Relaxed point defects in GaAl2P3 (Cc)

Each is one defect in a periodic cell, named by the atoms that it adds and removes. Nearby atoms may have rearranged, and its site needn't be the most stable one. Unless it was free, the lattice is the bulk crystal's, which may come from another functional.

One interstitial H atom (Al12Ga6HP18, net moment 1 μB), relaxed in r2SCAN with the lattice free:
37
Lattice="1.1194 5.8027 6.4125 1.1217 -5.7955 6.4055 6.6895 -0.0129 -19.2213" pbc="T T T"
P 6.648 0.949 -16.841
P 5.549 -0.979 -13.621
Ga 7.767 -4.851 -12.804
Al 7.774 -0.965 -12.782
Al 7.769 2.872 -12.78
P 7.793 -0.969 -10.397
P 4.453 0.95 -10.409
P 7.789 2.879 -10.397
Al 6.67 -2.911 -9.609
Al 6.675 0.953 -9.591
Ga 6.667 4.821 -9.603
P 3.344 -1.016 -7.304
P 6.669 -2.913 -7.215
P 6.673 0.955 -7.225
Ga 5.577 -4.846 -6.373
Al 5.557 -0.966 -6.426
Al 5.555 2.877 -6.424
P 5.563 -0.959 -4.041
P 5.566 2.864 -4.044
P 2.216 0.962 -3.522
Ga 4.459 4.796 -3.254
Al 4.454 -2.89 -3.247
Al 4.517 0.954 -3.103
P 4.464 -2.866 -0.886
P 1.071 -0.996 -0.743
P 4.471 0.962 -0.739
Ga 3.308 -4.845 -0.414
Al 3.321 -0.982 0.006
Al 3.317 2.907 0.005
H 3.306 -4.853 1.324
P 3.331 -0.984 2.39
P 3.328 2.912 2.39
Al 2.193 0.964 3.152
Al 2.176 -2.844 3.307
Ga 2.178 4.773 3.31
P 2.143 0.967 5.518
P 2.19 -2.878 5.667
